Relaxed structures: P-4m2 InGaSb2(100) [zincblende (110)] on P21/c Pb2O3(100)

3 cells of InGaSb2(100) on 2 of Pb2O3(100), with [011] along [001]; the film is strained by +3.6% and +0.3% in the plane and −0.9% along its normal. The learned potential PET-MAD placed the film on the substrate, for up to three pairs of terminations. DFT then relaxed up to 6 Å on each side of the interface, with the rest of the substrate held and the rest of the film rigid, and the same atoms of each slab alone.

The strained slab of P-4m2 InGaSb2(100) [zincblende (110)] alone (15 Ga, 15 In and 30 Sb atoms), relaxed in r2SCAN+rVV10:
60
Lattice="0 7.8235 0 -11.3174 0 0 0 0 33.6" pbc="T T F"
Sb -5.884 0.407 6.649
Sb -9.656 5.623 6.649
Sb -2.11 3.014 6.651
Ga -3.333 0.763 7.495
Ga -10.877 3.373 7.495
Ga -7.105 5.98 7.495
In -6.839 1.659 9.026
In -3.067 4.267 9.026
In -10.611 6.874 9.026
Sb -9.693 1.731 9.207
Sb -5.92 4.339 9.208
Sb -2.147 6.947 9.207
Sb -5.819 0.305 11.311
Sb -2.046 2.913 11.311
Sb -9.591 5.521 11.311
Ga -3.076 0.399 11.38
Ga -10.621 3.007 11.38
Ga -6.849 5.615 11.38
In -6.86 1.683 13.552
Sb -9.713 1.751 13.551
In -3.087 4.291 13.552
Sb -5.94 4.359 13.551
In -10.632 6.899 13.552
Sb -2.168 6.967 13.551
Sb -5.804 0.276 15.754
Ga -3.069 0.382 15.755
Sb -2.032 2.884 15.754
Ga -10.614 2.99 15.755
Sb -9.577 5.492 15.754
Ga -6.842 5.597 15.755
In -6.86 1.683 17.957
Sb -9.713 1.751 17.956
In -3.087 4.291 17.957
Sb -5.94 4.359 17.956
In -10.632 6.899 17.957
Sb -2.168 6.967 17.956
Sb -5.804 0.276 20.159
Ga -3.069 0.382 20.16
Sb -2.032 2.884 20.159
Ga -10.614 2.99 20.16
Sb -9.577 5.492 20.159
Ga -6.842 5.597 20.16
In -6.86 1.683 22.362
Sb -9.713 1.751 22.362
In -3.087 4.291 22.362
Sb -5.94 4.359 22.362
In -10.632 6.899 22.362
Sb -2.168 6.967 22.362
Sb -5.767 0.242 24.564
Ga -3.033 0.354 24.611
Sb -1.994 2.849 24.564
Ga -10.578 2.962 24.611
Sb -9.539 5.457 24.564
Ga -6.805 5.57 24.611
In -7.115 2.043 26.219
In -3.342 4.651 26.219
In -10.887 7.259 26.219
Sb -9.817 1.917 26.951
Sb -6.044 4.524 26.951
Sb -2.272 7.132 26.951

The interface (15 Ga, 15 In, 96 O, 64 Pb and 30 Sb atoms), relaxed in r2SCAN+rVV10:
220
Lattice="0 7.8235 0 -11.3174 0 0 0 0 64" pbc="T T F"
Pb -7.101 3.003 7.776
Pb -1.442 3.003 7.776
Pb -7.046 6.915 7.775
Pb -1.387 6.915 7.775
O -10.779 3.888 7.891
O -5.121 3.888 7.891
O -9.026 7.802 7.887
O -3.368 7.802 7.887
O -6.247 1.151 8.989
O -0.589 1.151 8.989
O -7.895 5.063 8.989
O -2.237 5.063 8.989
Pb -9.893 0.432 9.672
Pb -4.234 0.432 9.672
Pb -9.91 4.344 9.672
Pb -4.252 4.344 9.672
O -8.764 2.39 9.833
O -3.106 2.39 9.833
O -11.037 6.3 9.839
O -5.379 6.3 9.839
O -6.024 3.634 10.916
O -0.365 3.634 10.916
O -8.12 7.547 10.915
O -2.461 7.547 10.915
Pb -7.049 1.659 11.01
Pb -1.39 1.659 11.01
Pb -7.098 5.57 11.011
Pb -1.439 5.57 11.011
O -10.753 0.9 11.624
O -5.095 0.9 11.624
O -9.053 4.809 11.625
O -3.395 4.809 11.625
O -7.77 2.048 12.953
O -2.111 2.048 12.953
O -6.377 5.96 12.953
O -0.718 5.96 12.953
Pb -9.959 2.694 13.082
Pb -4.3 2.694 13.082
Pb -9.847 6.606 13.082
Pb -4.188 6.606 13.082
Pb -7.129 0.368 14.628
Pb -1.47 0.368 14.628
Pb -7.018 4.28 14.628
Pb -1.359 4.28 14.628
O -10.599 1.014 14.757
O -4.941 1.014 14.757
O -9.206 4.926 14.757
O -3.547 4.926 14.757
O -7.972 2.185 16.001
O -2.313 2.185 16.001
O -6.175 6.097 16.001
O -0.516 6.097 16.001
Pb -9.878 1.354 16.714
Pb -4.219 1.354 16.714
Pb -9.927 5.266 16.714
Pb -4.269 5.266 16.714
O -10.936 3.303 16.869
O -5.278 3.303 16.869
O -8.869 7.215 16.869
O -3.211 7.215 16.869
O -6.04 0.712 17.799
O -0.381 0.712 17.799
O -8.107 4.623 17.799
O -2.448 4.623 17.799
Pb -7.098 2.66 17.955
Pb -1.439 2.66 17.955
Pb -7.049 6.572 17.955
Pb -1.39 6.572 17.955
O -9.004 1.829 18.668
O -3.346 1.829 18.668
O -10.801 5.741 18.668
O -5.142 5.741 18.668
O -6.377 3 19.912
O -0.718 3 19.912
O -7.77 6.912 19.912
O -2.111 6.912 19.912
Pb -9.847 3.647 20.041
Pb -4.188 3.647 20.041
Pb -9.959 7.558 20.041
Pb -4.3 7.558 20.041
Pb -7.018 1.32 21.587
Pb -1.359 1.32 21.587
Pb -7.129 5.232 21.587
Pb -1.47 5.232 21.587
O -9.206 1.966 21.716
O -3.547 1.966 21.716
O -10.599 5.878 21.716
O -4.941 5.878 21.716
O -6.175 3.138 22.96
O -0.516 3.138 22.96
O -7.972 7.049 22.96
O -2.313 7.049 22.96
Pb -9.927 2.307 23.672
Pb -4.269 2.307 23.672
Pb -9.878 6.218 23.672
Pb -4.219 6.218 23.672
O -10.936 0.343 23.828
O -5.278 0.343 23.828
O -8.869 4.255 23.828
O -3.211 4.255 23.828
O -8.107 1.664 24.758
O -2.448 1.664 24.758
O -6.04 5.576 24.758
O -0.381 5.576 24.758
Pb -7.049 3.613 24.914
Pb -1.39 3.613 24.914
Pb -7.098 7.524 24.914
Pb -1.439 7.524 24.914
O -10.801 2.781 25.627
O -5.142 2.781 25.627
O -9.004 6.693 25.627
O -3.346 6.693 25.627
O -6.377 0.041 26.871
O -0.718 0.041 26.871
O -7.77 3.953 26.871
O -2.111 3.953 26.871
Pb -9.847 0.687 26.999
Pb -4.188 0.687 26.999
Pb -9.959 4.599 26.999
Pb -4.3 4.599 26.999
Pb -7.129 2.272 28.546
Pb -1.47 2.272 28.546
Pb -7.018 6.184 28.546
Pb -1.359 6.184 28.546
O -10.599 2.919 28.675
O -4.941 2.919 28.675
O -9.206 6.83 28.675
O -3.547 6.83 28.675
O -7.908 4.061 29.931
O -6.249 0.109 29.988
O -0.586 0.16 29.985
O -2.295 3.984 30.046
Pb -9.831 3.454 30.542
Pb -4.242 3.246 30.619
O -5.199 5.174 30.595
Pb -4.299 7.105 30.603
Pb -9.959 7.218 30.63
O -11.067 5.253 30.742
O -3.27 1.224 30.8
O -9.019 1.408 31.162
O -0.35 2.558 31.684
O -5.871 2.418 31.818
Pb -1.475 0.585 31.94
O -2.494 6.396 31.904
O -8.271 6.632 31.863
Pb -7.027 0.589 31.97
Pb -1.411 4.441 32.012
Pb -6.98 4.594 32.193
O -9.268 3.976 32.58
O -5.16 7.375 32.608
O -10.897 7.466 32.611
O -3.471 3.849 32.717
Pb -9.934 1.921 33.396
O -2.255 1.124 33.749
O -7.717 1.201 33.913
Pb -4.312 1.926 33.859
Pb -9.91 5.835 33.896
Pb -3.987 5.897 33.869
O -0.532 4.589 34.037
O -6.166 5.09 34.624
In -0.507 3.419 35.906
In -7.926 0.714 35.95
Sb -10.81 0.68 36.196
Sb -6.594 6.002 36.294
Sb -3.223 3.384 36.417
In -3.911 5.955 37.105
Sb -10.436 4.805 38.127
Sb -6.652 2.082 38.208
Ga -7.719 4.557 38.315
Ga -11.185 7.386 38.526
Ga -3.947 2.168 38.593
Sb -2.601 7.671 38.698
In -7.626 0.793 40.541
In -0.083 3.471 40.472
Sb -6.814 5.88 40.522
In -3.96 6.031 40.626
Sb -10.455 0.792 40.716
Sb -2.959 3.396 40.697
Ga -3.886 2.092 42.799
Sb -6.621 2.198 42.798
Ga -7.658 4.7 42.799
Sb -10.393 4.806 42.798
Ga -0.113 7.308 42.799
Sb -2.848 7.414 42.798
Sb -10.529 0.723 45.001
In -7.676 0.791 45.001
Sb -2.984 3.33 45.001
In -0.131 3.399 45.001
Sb -6.757 5.938 45.001
In -3.904 6.007 45.001
Ga -3.886 2.092 47.204
Sb -6.621 2.198 47.203
Ga -7.658 4.7 47.204
Sb -10.393 4.806 47.203
Ga -0.113 7.308 47.204
Sb -2.848 7.414 47.203
Sb -10.529 0.723 49.406
In -7.676 0.791 49.407
Sb -2.984 3.33 49.406
In -0.131 3.399 49.407
Sb -6.757 5.938 49.406
In -3.904 6.007 49.407
Ga -3.886 2.092 51.61
Sb -6.621 2.198 51.609
Ga -7.658 4.7 51.61
Sb -10.393 4.806 51.609
Ga -0.113 7.308 51.61
Sb -2.848 7.414 51.609
Sb -10.495 0.766 53.764
Sb -2.951 3.374 53.764
Sb -6.723 5.982 53.764
In -7.633 0.846 53.908
In -0.088 3.454 53.908
In -3.861 6.061 53.908
Ga -4.129 1.739 55.473
Ga -7.902 4.347 55.473
Ga -0.357 6.955 55.473
Sb -6.69 2.076 56.299
Sb -10.463 4.684 56.299
Sb -2.918 7.292 56.299

The strained slab of P-4m2 InGaSb2(100) [zincblende (110)] alone (15 Ga, 15 In and 30 Sb atoms), relaxed in r2SCAN+rVV10:
60
Lattice="0 7.8235 0 -11.3174 0 0 0 0 33.6" pbc="T T F"
Sb -10.742 0.388 6.672
Sb -3.197 2.996 6.672
Sb -6.97 5.604 6.672
In -8.027 0.275 7.38
In -0.482 2.883 7.381
In -4.255 5.49 7.381
Ga -3.954 1.974 9.009
Sb -6.689 2.077 9.032
Ga -7.726 4.581 9.008
Sb -10.462 4.685 9.032
Ga -0.182 7.189 9.008
Sb -2.917 7.293 9.032
Sb -10.632 0.561 11.246
In -7.772 0.644 11.237
Sb -3.087 3.169 11.246
In -0.227 3.252 11.237
Sb -6.86 5.777 11.246
In -3.999 5.86 11.237
Ga -3.986 1.941 13.445
Sb -6.722 2.046 13.444
Ga -7.759 4.548 13.445
Sb -10.494 4.654 13.444
Ga -0.214 7.156 13.445
Sb -2.949 7.262 13.444
Sb -10.63 0.571 15.647
In -7.777 0.639 15.647
Sb -3.085 3.179 15.647
In -0.232 3.247 15.647
Sb -6.857 5.787 15.647
In -4.004 5.855 15.647
Sb -6.722 2.046 17.849
Sb -10.494 4.654 17.849
Sb -2.949 7.262 17.849
Ga -3.986 1.941 17.85
Ga -7.759 4.548 17.85
Ga -0.214 7.156 17.85
Sb -10.63 0.571 20.052
In -7.777 0.639 20.052
Sb -3.085 3.179 20.052
In -0.232 3.247 20.052
Sb -6.857 5.787 20.052
In -4.004 5.855 20.052
Ga -3.986 1.941 22.256
Sb -6.722 2.046 22.255
Ga -7.759 4.548 22.256
Sb -10.494 4.654 22.255
Ga -0.214 7.156 22.256
Sb -2.949 7.262 22.255
Sb -10.596 0.614 24.41
Sb -3.051 3.222 24.41
Sb -6.824 5.83 24.41
In -7.734 0.694 24.554
In -0.189 3.302 24.554
In -3.962 5.91 24.554
Ga -4.23 1.587 26.119
Ga -8.002 4.195 26.119
Ga -0.457 6.803 26.119
Sb -6.791 1.924 26.945
Sb -10.563 4.532 26.945
Sb -3.018 7.14 26.945
